Relaxed point defects in Sc4Hf3O12 (P-1)

Each is one defect in a periodic cell, named by the atoms that it adds and removes. Nearby atoms may have rearranged, and its site needn't be the most stable one. Unless it was free, the lattice is the bulk crystal's, which may come from another functional.

Fe in place of one Sc atom (FeHf18O72Sc23, charge +2, atomic moments summing to 2.9 μB), loosely relaxed in r2SCAN:
114
Lattice="-7.1892 6.068 -0.0024 1.984 2.3596 -11.8184 -4.0895 -12.127 0.0025" pbc="T T T"
O -2.807 -8.777 -11.405
O -3.83 -2.832 -11.422
O -1.711 -1.212 -11.378
O -7.861 -1.146 -11.38
O -4.952 3.313 -11.375
O -2.711 4.766 -11.395
Sc -5.737 -1.976 -11.173
Sc 0.386 -1.775 -11.2
Sc -0.666 4.12 -11.171
O -7.07 1.428 -10.934
O -5.937 -4.478 -10.751
O -0.781 1.666 -10.758
Hf -4.927 1.29 -10.698
Hf 1.264 1.317 -10.69
Hf -3.913 -4.811 -10.609
O -4.496 -0.589 -10.032
O -3.461 -6.654 -9.911
O -5.498 5.541 -9.942
Sc -2.725 -1.747 -9.706
Sc -3.752 4.309 -9.679
Sc -1.717 -7.807 -9.639
O -3.501 2.187 -9.46
O -2.478 -3.86 -9.441
O -8.626 -3.835 -9.434
O -0.212 -2.317 -9.251
O -6.429 -2.272 -9.237
O -1.318 3.8 -9.187
Hf -6.721 -4.27 -8.856
Hf -0.572 -4.284 -8.908
Hf -1.573 1.8 -8.866
O -5.764 1.311 -8.571
O -4.717 -4.759 -8.481
O -8.033 -0.227 -8.476
O -1.878 -0.231 -8.492
O -7.006 -6.279 -8.435
O 0.4 1.306 -8.417
Sc -5.527 -0.783 -8.09
Sc -6.529 5.277 -8.068
Sc -4.487 -6.861 -8.037
O -2.688 -8.01 -7.766
O -3.745 -1.932 -7.813
O -4.752 4.117 -7.781
Sc -4.459 2.224 -7.052
O -1.28 -4.123 -6.988
Sc -9.597 -3.842 -7.017
Sc -3.437 -3.821 -7.045
O -2.321 1.952 -6.95
O -7.461 -4.077 -6.944
Hf -8.681 -0.597 -6.558
Hf -2.534 -0.604 -6.585
Hf -7.646 -6.704 -6.531
O -3.356 -5.86 -6.37
O -6.645 -1.309 -6.392
O -0.495 -1.302 -6.394
O -4.405 0.195 -6.4
O -5.601 -7.386 -6.338
O -5.408 6.244 -6.339
O -4.917 -3.889 -5.48
O -2.657 -2.394 -5.476
O -5.963 2.175 -5.514
O -3.847 -9.951 -5.436
O -8.808 -2.344 -5.407
O -3.673 3.645 -5.427
Hf -6.775 -3.075 -5.255
Hf -0.617 -3.068 -5.289
Hf -1.63 2.958 -5.227
O -8.019 0.393 -4.852
O -1.852 0.424 -4.877
Sc -4.807 -5.944 -4.81
O -6.955 -5.639 -4.839
Sc -5.871 0.138 -4.814
Sc 0.289 0.133 -4.797
O -6.617 4.307 -4.052
O -4.479 -7.833 -4
O -5.585 -1.766 -4.037
Sc -3.788 -2.923 -3.785
Sc -4.862 3.15 -3.779
Sc -2.681 -9 -3.746
O -9.709 -5.018 -3.352
O -3.547 -5.029 -3.394
O -1.259 -3.472 -3.373
O -4.564 1.069 -3.44
O -7.511 -3.433 -3.337
O -2.201 2.578 -3.288
Hf -2.624 0.561 -2.962
Hf -7.711 -5.515 -2.926
Hf -1.568 -5.441 -2.921
O -8.041 -7.49 -2.627
O -2.894 -1.432 -2.642
O -6.832 0.132 -2.398
O -0.676 0.157 -2.375
O -5.794 -5.931 -2.294
O -9.164 -1.356 -2.305
Sc -5.459 -8.001 -2.107
Sc -6.546 -1.953 -2.14
Sc -7.604 4.113 -2.142
O -4.824 -3.153 -1.898
O -5.868 2.894 -1.885
O -3.62 -9.177 -1.789
Hf -10.55 -5.064 -1.138
O -2.292 -4.997 -1.101
Hf -4.334 -4.948 -1.134
O -3.423 0.729 -1.067
Hf -5.468 1.067 -1.109
O -8.508 -5.276 -1.038
Sc -8.616 -7.895 -0.641
Fe -9.672 -1.984 -0.606
Sc -3.513 -1.742 -0.644
O -4.104 -7.109 -0.466
O -7.758 -2.468 -0.48
O -6.517 -8.451 -0.407
O -1.462 -2.326 -0.423
O -5.481 -1.015 -0.43
O -6.42 5.088 -0.43

Fe in place of one Sc atom (FeHf36O144Sc47, charge -1, atomic moments summing to 3.9 μB), relaxed in r2SCAN:
228
Lattice="-0.9508 -8.4246 11.82 8.2224 -12.133 0.004 9.2947 3.6995 11.8183" pbc="T T T"
O 7.462 -11.165 0.41
O 2.492 -3.644 0.427
O 4.416 -6.856 1.066
O 6.885 -8.993 1.887
Sc 8.635 -10.208 2.145
O 8.968 -12.286 2.227
O 3.944 -4.639 2.621
Hf 2.591 -0.561 2.947
Hf 3.646 -6.627 2.952
O 2.299 -2.585 3.304
O 5.609 -7.135 3.407
Sc 5.901 -9.238 3.775
Sc 4.83 -3.137 3.757
O 6.61 -4.311 4.039
O 7.644 -10.426 4.051
Fe 7.869 -12.289 4.831
Sc 6.904 -6.209 4.79
O 10.114 -12.64 4.879
O 2.878 -6.449 4.869
O 9.035 -6.431 4.861
Hf 1.646 -2.882 5.233
Hf 8.839 -9.128 5.269
O 10.881 -9.787 5.436
O 4.72 -9.729 5.437
O 3.682 -3.636 5.436
O 7.989 -14.31 5.508
O 7 -8.252 5.477
O 5.957 -2.177 5.469
O 5.41 -6.241 6.336
O 4.4 -0.184 6.343
O 6.413 -12.327 6.446
O 8.74 -10.824 6.441
O 7.679 -4.751 6.386
O 1.524 -4.71 6.382
Hf 10.723 -11.572 6.569
Hf 4.596 -11.495 6.574
Hf 9.716 -5.452 6.563
Hf 3.547 -5.409 6.554
O 9.52 -8.032 6.938
Sc 6.533 -14.352 7.028
Sc 5.498 -8.285 7.015
Sc 11.647 -8.319 7.023
O 3.362 -8.029 6.952
Sc 4.476 -2.221 7.02
O 2.347 -1.932 6.979
O 6.821 -16.254 7.789
O 5.78 -10.162 7.796
O 11.937 -10.205 7.784
O 4.76 -4.112 7.78
Sc 0.386 -5.272 8.048
Sc 5.496 0.78 8.049
Sc 7.551 -11.372 8.052
Sc 6.532 -5.285 8.052
O 0.642 -7.367 8.405
O 6.789 -7.374 8.411
O 12.944 -7.391 8.409
O 5.761 -1.312 8.42
O 7.824 -13.461 8.458
O 3.949 -11.912 8.478
O 10.126 -11.933 8.506
O 9.087 -5.859 8.474
O 2.931 -5.842 8.465
O 8.058 0.212 8.474
Hf 9.794 -13.942 8.896
Hf 2.604 -7.862 8.869
Hf 8.755 -7.883 8.86
Hf 7.729 -1.805 8.871
O 9.518 -15.935 9.212
O 2.32 -9.854 9.198
O 8.467 -9.868 9.203
O 14.63 -9.864 9.192
O 7.444 -3.798 9.193
O 10.684 -8.28 9.443
O 9.657 -2.215 9.446
O 5.558 -14.343 9.465
O 4.528 -8.261 9.46
O 3.503 -2.216 9.467
Sc 5.839 -16.45 9.696
Sc 4.8 -10.374 9.694
Sc 10.954 -10.389 9.69
Sc 3.768 -4.317 9.694
Sc 9.926 -4.322 9.686
O 7.59 -17.647 9.939
O 6.544 -11.584 9.945
O 12.714 -11.586 9.942
O 5.523 -5.511 9.937
O 11.676 -5.523 9.934
Hf 6.968 -13.425 10.707
O 14.134 -7.644 10.746
Hf -0.231 -7.355 10.71
Hf 5.933 -7.352 10.707
Hf 12.083 -7.361 10.702
Hf 4.9 -1.292 10.711
Hf 11.058 -1.294 10.701
O 9.022 -13.726 10.781
O 1.826 -7.64 10.754
O 7.987 -7.643 10.751
O 6.953 -1.589 10.759
Sc 8.887 -16.313 11.19
Sc 1.695 -10.228 11.182
Sc 7.852 -10.239 11.178
Sc 14.007 -10.239 11.176
Sc 6.823 -4.168 11.177
Sc 12.977 -4.177 11.177
O 6.988 -15.469 11.398
O 3.757 -10.852 11.388
O 9.91 -10.855 11.394
O 5.956 -9.393 11.39
O 12.105 -9.4 11.39
O 2.726 -4.793 11.391
O 8.878 -4.786 11.384
O 4.924 -3.335 11.401
O 11.077 -3.34 11.389
O 7.835 1.28 11.38
O 10.618 -7.461 12.248
O 12.812 -6.01 12.249
O 9.585 -1.401 12.235
O 8.724 -18.139 12.262
O 5.497 -13.532 12.254
O 11.653 -13.528 12.257
O 7.695 -12.072 12.256
O 13.852 -12.074 12.257
O 4.469 -7.453 12.25
O 6.665 -6.001 12.252
Sc 3.601 -12.684 12.459
Sc 9.753 -12.687 12.47
Sc 2.559 -6.631 12.467
Sc 8.719 -6.621 12.459
Sc 14.869 -6.632 12.462
Sc 7.689 -0.552 12.462
Hf 5.518 -15.577 12.94
Hf 11.674 -15.573 12.943
O 9.623 -15.285 12.891
Hf 4.485 -9.498 12.939
Hf 10.644 -9.501 12.937
Hf 16.782 -9.505 12.943
O 2.446 -9.195 12.871
O 8.589 -9.203 12.879
O 14.717 -9.19 12.861
Hf 9.61 -3.435 12.931
O 7.556 -3.141 12.882
O 4.903 -11.341 13.699
O 11.051 -11.342 13.706
O 3.862 -5.278 13.707
O 10.014 -5.276 13.699
O 8.989 0.774 13.677
Sc 6.647 -12.547 13.949
Sc 5.616 -6.471 13.948
Sc 10.735 -0.409 13.942
Sc 12.807 -12.54 13.955
Sc 11.772 -6.481 13.952
O 6.915 -14.656 14.194
O 13.074 -14.649 14.197
O 5.891 -8.577 14.187
O 12.041 -8.586 14.196
O 11.01 -2.513 14.186
O 9.129 -13.068 14.446
O 8.099 -6.992 14.443
O 14.238 -6.987 14.445
O 7.065 -0.919 14.446
O 1.947 -6.993 14.452
Hf 8.841 -15.066 14.779
Hf 7.815 -8.984 14.767
Hf 13.992 -8.984 14.771
Hf 6.785 -2.909 14.769
O 15.966 -9.481 15.124
O 8.517 -17.085 15.184
O 10.812 -15.552 15.228
O 7.492 -11.007 15.163
O 13.643 -10.999 15.168
O 3.636 -9.477 15.204
O 9.781 -9.479 15.221
O 6.465 -4.936 15.16
O 12.583 -4.936 15.163
O 8.753 -3.397 15.221
Sc 11.065 -17.645 15.594
Sc 10.034 -11.572 15.583
Sc 16.208 -11.538 15.583
Sc 9.003 -5.494 15.58
O 11.812 -12.741 15.859
O 4.634 -6.667 15.856
O 10.772 -6.673 15.857
O 9.759 -0.571 15.854
Sc 12.104 -14.634 16.616
Sc 4.914 -8.56 16.608
Sc 11.082 -8.562 16.609
Sc 10.044 -2.461 16.613
O 14.24 -14.905 16.69
O 7.054 -8.828 16.685
O 13.221 -8.824 16.692
Hf 6.861 -11.411 17.075
Hf 13.013 -11.417 17.077
Hf 5.829 -5.34 17.071
Hf 11.974 -5.342 17.075
O 12.186 -16.68 17.299
O 8.894 -12.096 17.261
O 15.046 -12.107 17.252
O 11.155 -10.605 17.29
O 7.863 -6.033 17.255
O 10.121 -4.527 17.287
O 10.622 -14.685 18.165
O 12.884 -13.193 18.197
O 9.592 -8.615 18.163
O 5.702 -7.11 18.201
O 11.841 -7.111 18.196
O 8.56 -2.539 18.157
Hf 14.921 -13.871 18.383
Hf 7.733 -7.806 18.383
Sc 9.674 -10.656 18.845
O 7.537 -10.385 18.771
O 13.672 -10.424 18.78
Sc 8.643 -4.585 18.843
O 6.508 -4.317 18.765
O 9.967 -12.55 19.599
O 8.936 -6.48 19.597
Sc 11.743 -13.722 19.874
Sc 10.716 -7.65 19.876
O 10.963 -9.744 20.24
O 14.281 -14.277 20.293
Hf 13.963 -16.299 20.685
Hf 12.932 -10.238 20.691
O 12.643 -12.23 21.017
O 7.673 -4.563 21.25
Sc 7.947 -6.67 21.511
O 9.697 -7.883 21.75
O 12.157 -10.022 22.582
O 14.083 -13.221 23.21
O 9.086 -5.701 23.174

Fe in place of one Sc atom (FeHf36O144Sc47, charge +1, atomic moments summing to 3.9 μB), relaxed in r2SCAN:
228
Lattice="-0.9508 -8.4246 11.82 8.2224 -12.133 0.004 9.2947 3.6995 11.8183" pbc="T T T"
O 7.465 -11.158 0.347
O 2.461 -3.635 0.438
O 4.394 -6.864 1.064
O 6.872 -9.025 1.932
Sc 8.645 -10.242 2.084
O 8.94 -12.33 2.17
O 3.931 -4.636 2.621
Hf 3.612 -6.608 2.942
Hf 2.572 -0.561 2.91
O 2.279 -2.589 3.306
O 5.579 -7.121 3.394
Sc 5.761 -9.19 3.75
Sc 4.825 -3.137 3.747
O 6.598 -4.319 4.032
O 7.654 -10.643 4.092
O 9.975 -12.604 4.819
Sc 6.904 -6.217 4.773
Fe 7.785 -12.301 4.904
O 9.033 -6.457 4.879
O 2.848 -6.443 4.859
Hf 1.646 -2.89 5.22
Hf 8.823 -9.163 5.273
O 4.693 -9.752 5.437
O 10.842 -9.836 5.422
O 6.968 -8.323 5.404
O 3.65 -3.616 5.427
O 7.98 -14.143 5.49
O 5.943 -2.18 5.451
O 5.402 -6.26 6.315
O 4.375 -0.199 6.301
O 6.404 -12.323 6.391
O 8.652 -10.977 6.351
O 7.67 -4.753 6.369
O 1.509 -4.684 6.367
Hf 3.542 -5.415 6.538
Hf 9.712 -5.418 6.546
Hf 10.718 -11.622 6.56
Hf 4.548 -11.504 6.573
O 9.488 -8.155 6.943
O 3.353 -8.033 6.936
O 2.321 -1.868 6.939
Sc 5.485 -8.3 7.009
Sc 11.632 -8.34 7.03
Sc 4.473 -2.222 7.009
Sc 6.47 -14.363 7.097
O 6.809 -16.256 7.784
O 5.764 -10.189 7.783
O 11.922 -10.235 7.767
O 4.752 -4.119 7.755
Sc 0.382 -5.265 8.031
Sc 6.527 -5.293 8.034
Sc 5.495 0.775 8.037
Sc 7.53 -11.377 8.09
O 7.806 -13.459 8.449
O 0.626 -7.364 8.413
O 6.788 -7.382 8.381
O 12.927 -7.399 8.426
O 9.096 -5.879 8.444
O 2.912 -5.841 8.438
O 5.753 -1.312 8.399
O 8.046 0.204 8.44
O 3.926 -11.92 8.478
O 10.086 -11.918 8.496
Hf 9.782 -13.938 8.89
Hf 2.604 -7.864 8.852
Hf 8.744 -7.889 8.859
Hf 7.718 -1.815 8.859
O 9.511 -15.927 9.188
O 2.32 -9.858 9.183
O 8.438 -9.879 9.196
O 14.626 -9.876 9.178
O 7.445 -3.81 9.18
O 5.557 -14.35 9.422
O 4.526 -8.265 9.435
O 10.675 -8.299 9.445
O 3.494 -2.209 9.436
O 9.64 -2.216 9.452
Sc 5.818 -16.457 9.695
Sc 4.782 -10.377 9.687
Sc 10.954 -10.401 9.689
Sc 3.759 -4.318 9.676
Sc 9.908 -4.327 9.683
O 7.585 -17.628 9.917
O 6.52 -11.601 9.949
O 12.715 -11.582 9.936
O 5.511 -5.517 9.917
O 11.66 -5.53 9.938
Hf -0.218 -7.337 10.63
Hf 6.949 -13.441 10.716
O 1.831 -7.629 10.732
O 7.972 -7.648 10.743
Hf 5.919 -7.353 10.699
Hf 12.074 -7.375 10.701
O 6.934 -1.594 10.748
Hf 4.885 -1.294 10.699
Hf 11.032 -1.294 10.707
O 9.008 -13.748 10.775
O 14.132 -7.71 10.771
Sc 8.878 -16.296 11.175
Sc 7.834 -10.251 11.18
Sc 1.704 -10.243 11.155
Sc 14.003 -10.235 11.172
Sc 6.808 -4.172 11.163
Sc 12.954 -4.188 11.183
O 7.844 1.255 11.323
O 6.965 -15.477 11.401
O 3.742 -10.862 11.381
O 9.899 -10.866 11.392
O 5.938 -9.398 11.381
O 12.103 -9.411 11.402
O 2.71 -4.79 11.371
O 8.864 -4.785 11.384
O 4.906 -3.338 11.383
O 11.058 -3.333 11.401
O 8.711 -18.142 12.234
O 11.644 -13.533 12.248
O 4.458 -7.457 12.241
O 6.651 -6.002 12.241
O 12.809 -6.028 12.242
O 5.477 -13.551 12.258
O 7.683 -12.092 12.25
O 13.841 -12.068 12.251
O 10.609 -7.47 12.255
O 9.56 -1.378 12.252
Sc 2.551 -6.625 12.445
Sc 8.706 -6.62 12.449
Sc 3.584 -12.685 12.461
Sc 9.743 -12.704 12.472
Sc 14.869 -6.64 12.451
Sc 7.655 -0.556 12.452
Hf 16.849 -9.512 12.777
O 2.427 -9.194 12.849
Hf 11.66 -15.583 12.927
O 9.608 -15.303 12.897
Hf 4.474 -9.501 12.926
Hf 10.623 -9.516 12.929
O 14.804 -9.259 12.947
O 8.571 -9.213 12.866
Hf 9.583 -3.43 12.933
O 7.533 -3.137 12.872
Hf 5.502 -15.59 12.953
O 11.05 -11.353 13.706
O 4.89 -11.342 13.693
O 3.84 -5.287 13.698
O 10.011 -5.265 13.699
O 8.907 0.837 13.71
Sc 6.633 -12.553 13.95
Sc 12.805 -12.55 13.949
Sc 5.604 -6.475 13.935
Sc 11.754 -6.478 13.94
Sc 10.681 -0.389 13.938
O 6.892 -14.667 14.212
O 13.043 -14.658 14.197
O 5.869 -8.583 14.191
O 12.044 -8.598 14.195
O 10.968 -2.483 14.21
O 1.886 -6.987 14.428
O 8.087 -6.996 14.43
O 14.215 -6.998 14.428
O 7.043 -0.931 14.444
O 9.125 -13.092 14.452
Hf 8.819 -15.086 14.784
Hf 7.802 -8.991 14.751
Hf 13.944 -8.968 14.782
Hf 6.756 -2.925 14.76
O 8.405 -17.116 15.188
O 10.776 -15.589 15.247
O 7.487 -11.015 15.151
O 13.723 -11.005 15.177
O 3.601 -9.475 15.195
O 9.775 -9.483 15.196
O 6.447 -4.942 15.157
O 12.63 -4.948 15.17
O 8.725 -3.398 15.214
O 15.952 -9.353 15.459
Sc 11.061 -17.673 15.594
Sc 10.027 -11.578 15.574
Sc 16.126 -11.547 15.582
Sc 8.979 -5.496 15.571
O 4.616 -6.671 15.841
O 10.763 -6.669 15.846
O 11.825 -12.734 15.853
O 9.687 -0.522 15.889
Sc 12.077 -14.644 16.614
Sc 4.909 -8.566 16.578
Sc 11.05 -8.568 16.603
Sc 10.013 -2.461 16.597
O 14.214 -14.898 16.683
O 7.045 -8.84 16.671
O 13.185 -8.839 16.694
Hf 6.849 -11.411 17.062
Hf 13.007 -11.417 17.078
Hf 5.81 -5.347 17.067
Hf 11.95 -5.345 17.072
O 7.844 -6.032 17.247
O 12.162 -16.696 17.302
O 8.89 -12.089 17.252
O 15.054 -12.096 17.282
O 11.148 -10.611 17.276
O 10.102 -4.522 17.276
O 9.58 -8.622 18.15
O 10.598 -14.703 18.174
O 12.871 -13.186 18.201
O 5.686 -7.12 18.181
O 11.825 -7.116 18.193
O 8.547 -2.537 18.154
Hf 14.901 -13.889 18.387
Hf 7.721 -7.814 18.354
Sc 9.663 -10.656 18.835
O 7.528 -10.4 18.764
O 13.657 -10.403 18.782
Sc 8.62 -4.584 18.839
O 6.484 -4.307 18.754
O 9.963 -12.543 19.599
O 8.932 -6.487 19.57
Sc 11.726 -13.728 19.879
Sc 10.701 -7.66 19.871
O 10.949 -9.754 20.232
O 14.265 -14.287 20.298
Hf 13.947 -16.31 20.682
Hf 12.901 -10.244 20.703
O 12.636 -12.238 21.031
O 7.665 -4.568 21.205
Sc 7.935 -6.685 21.443
O 9.69 -7.89 21.733
O 12.133 -10.014 22.585
O 9.089 -5.699 23.086
O 14.078 -13.236 23.224

Fe in place of one Sc atom (FeHf36O144Sc47, atomic moments summing to 4.8 μB), relaxed in r2SCAN:
228
Lattice="-0.9508 -8.4246 11.82 8.2224 -12.133 0.004 9.2947 3.6995 11.8183" pbc="T T T"
O 7.464 -11.157 0.384
O 2.48 -3.637 0.436
O 4.409 -6.847 1.065
O 6.89 -8.998 1.899
Sc 8.641 -10.215 2.125
O 8.955 -12.302 2.204
O 3.923 -4.633 2.628
Hf 2.575 -0.554 2.938
Hf 3.633 -6.622 2.95
O 2.272 -2.573 3.336
O 5.599 -7.136 3.402
Sc 5.882 -9.23 3.769
Sc 4.818 -3.136 3.762
O 6.597 -4.312 4.04
O 7.666 -10.487 4.067
O 9.943 -12.543 4.84
Sc 6.899 -6.21 4.785
Fe 7.836 -12.28 4.878
O 2.869 -6.454 4.868
O 9.031 -6.459 4.868
Hf 1.626 -2.931 5.242
Hf 8.845 -9.107 5.267
O 10.871 -9.787 5.431
O 4.715 -9.734 5.432
O 3.664 -3.64 5.442
O 7.985 -14.277 5.498
O 6.991 -8.27 5.456
O 5.946 -2.178 5.467
O 6.452 -12.301 6.339
O 5.409 -6.249 6.334
O 4.369 -0.186 6.314
O 8.705 -10.833 6.425
O 7.675 -4.755 6.379
O 1.517 -4.718 6.377
Hf 10.71 -11.573 6.568
Hf 4.578 -11.5 6.563
Hf 3.55 -5.425 6.553
Hf 9.712 -5.448 6.561
O 3.364 -8.028 6.948
O 9.515 -8.048 6.946
O 2.321 -1.887 6.935
Sc 6.521 -14.362 7.047
Sc 5.499 -8.292 7.016
Sc 11.645 -8.317 7.025
Sc 4.465 -2.221 7.015
O 6.818 -16.252 7.787
O 5.783 -10.184 7.782
O 11.922 -10.212 7.776
O 4.754 -4.116 7.773
Sc 0.382 -5.276 8.046
Sc 6.53 -5.286 8.048
Sc 5.487 0.782 8.042
Sc 7.558 -11.352 8.075
O 7.816 -13.443 8.435
O 0.636 -7.368 8.413
O 6.791 -7.377 8.406
O 12.938 -7.388 8.417
O 5.754 -1.307 8.404
O 3.954 -11.912 8.474
O 10.1 -11.918 8.498
O 9.084 -5.855 8.473
O 2.923 -5.843 8.46
O 8.052 0.211 8.461
Hf 9.786 -13.935 8.883
Hf 2.605 -7.865 8.865
Hf 8.756 -7.874 8.868
Hf 7.723 -1.806 8.865
O 9.51 -15.925 9.194
O 2.322 -9.858 9.19
O 8.463 -9.862 9.209
O 14.623 -9.868 9.186
O 7.438 -3.798 9.189
O 4.532 -8.268 9.446
O 3.497 -2.209 9.438
O 9.65 -2.21 9.448
O 5.561 -14.341 9.455
O 10.683 -8.281 9.45
Sc 5.83 -16.446 9.697
Sc 4.797 -10.376 9.692
Sc 10.953 -10.388 9.694
Sc 3.767 -4.315 9.686
Sc 9.922 -4.318 9.69
O 7.588 -17.637 9.931
O 6.542 -11.583 9.949
O 12.709 -11.581 9.937
O 5.518 -5.514 9.931
O 11.674 -5.519 9.939
Hf 6.96 -13.424 10.715
Hf 5.928 -7.353 10.707
Hf 12.082 -7.361 10.708
Hf -0.225 -7.346 10.682
Hf 4.892 -1.288 10.701
Hf 11.049 -1.292 10.705
O 9.015 -13.72 10.765
O 14.136 -7.669 10.763
O 1.829 -7.643 10.75
O 7.98 -7.643 10.755
O 6.943 -1.586 10.751
Sc 8.883 -16.3 11.18
Sc 1.7 -10.232 11.171
Sc 7.848 -10.239 11.186
Sc 14.006 -10.238 11.176
Sc 6.816 -4.168 11.174
Sc 12.969 -4.176 11.182
O 6.98 -15.465 11.401
O 3.752 -10.853 11.387
O 9.908 -10.853 11.397
O 5.949 -9.394 11.394
O 12.107 -9.401 11.399
O 2.717 -4.786 11.381
O 8.872 -4.783 11.386
O 4.915 -3.331 11.387
O 11.071 -3.333 11.396
O 7.84 1.267 11.356
O 8.722 -18.134 12.248
O 11.65 -13.524 12.248
O 4.46 -7.455 12.247
O 9.578 -1.39 12.247
O 5.488 -13.531 12.257
O 7.69 -12.074 12.261
O 13.848 -12.07 12.252
O 10.617 -7.461 12.256
O 6.658 -6 12.25
O 12.814 -6.012 12.252
Sc 3.59 -12.684 12.467
Sc 9.751 -12.687 12.468
Sc 2.555 -6.622 12.458
Sc 8.716 -6.618 12.461
Sc 14.872 -6.627 12.46
Sc 7.676 -0.555 12.458
Hf 5.512 -15.577 12.947
Hf 11.669 -15.569 12.934
O 9.617 -15.278 12.886
Hf 4.476 -9.497 12.935
Hf 10.64 -9.502 12.941
Hf 16.818 -9.507 12.869
O 2.43 -9.202 12.876
O 8.584 -9.203 12.88
O 14.762 -9.229 12.899
Hf 9.601 -3.433 12.935
O 7.549 -3.136 12.877
O 4.888 -11.338 13.704
O 11.054 -11.343 13.708
O 3.853 -5.277 13.699
O 10.012 -5.273 13.702
O 8.955 0.803 13.698
Sc 5.608 -6.471 13.945
Sc 10.717 -0.402 13.947
Sc 6.637 -12.544 13.954
Sc 12.808 -12.539 13.952
Sc 11.766 -6.479 13.95
O 6.906 -14.652 14.201
O 13.064 -14.648 14.193
O 5.874 -8.581 14.196
O 12.05 -8.588 14.2
O 10.995 -2.504 14.196
O 9.13 -13.069 14.447
O 1.928 -6.988 14.445
O 8.091 -6.992 14.442
O 14.248 -6.99 14.443
O 7.057 -0.924 14.443
Hf 8.835 -15.064 14.776
Hf 7.808 -8.984 14.764
Hf 13.99 -8.977 14.781
Hf 6.773 -2.913 14.765
O 8.489 -17.087 15.176
O 10.803 -15.554 15.23
O 7.486 -11.007 15.161
O 13.679 -11.001 15.17
O 3.603 -9.472 15.22
O 9.778 -9.48 15.215
O 6.454 -4.937 15.159
O 12.593 -4.939 15.162
O 8.741 -3.404 15.219
O 15.972 -9.415 15.3
Sc 11.064 -17.644 15.59
Sc 10.033 -11.574 15.583
Sc 16.171 -11.539 15.588
Sc 8.997 -5.499 15.581
O 11.823 -12.729 15.859
O 4.623 -6.665 15.851
O 10.771 -6.672 15.857
O 9.724 -0.575 15.863
Sc 12.095 -14.629 16.616
Sc 4.909 -8.559 16.598
Sc 11.068 -8.564 16.605
Sc 10.032 -2.479 16.606
O 14.229 -14.899 16.687
O 7.048 -8.831 16.683
O 13.204 -8.829 16.691
Hf 6.854 -11.411 17.073
Hf 13.017 -11.406 17.079
Hf 5.819 -5.34 17.07
Hf 11.969 -5.339 17.07
O 12.177 -16.678 17.299
O 8.891 -12.098 17.259
O 15.046 -12.105 17.265
O 11.154 -10.604 17.29
O 7.853 -6.031 17.254
O 10.115 -4.531 17.289
O 10.618 -14.684 18.168
O 12.881 -13.179 18.204
O 9.587 -8.614 18.158
O 5.69 -7.115 18.193
O 11.848 -7.115 18.195
O 8.555 -2.54 18.159
Hf 14.911 -13.879 18.386
Hf 7.727 -7.809 18.374
Sc 9.671 -10.656 18.842
O 7.535 -10.388 18.768
O 13.692 -10.38 18.774
Sc 8.634 -4.585 18.842
O 6.498 -4.311 18.763
O 9.962 -12.547 19.602
O 8.935 -6.482 19.588
Sc 11.738 -13.717 19.878
Sc 10.709 -7.652 19.869
O 10.963 -9.743 20.233
O 14.278 -14.278 20.3
Hf 13.957 -16.301 20.688
Hf 12.926 -10.234 20.694
O 12.644 -12.226 21.022
O 7.67 -4.566 21.236
Sc 7.943 -6.678 21.484
O 9.698 -7.883 21.744
O 12.152 -10.01 22.581
O 9.087 -5.7 23.146
O 14.079 -13.219 23.216
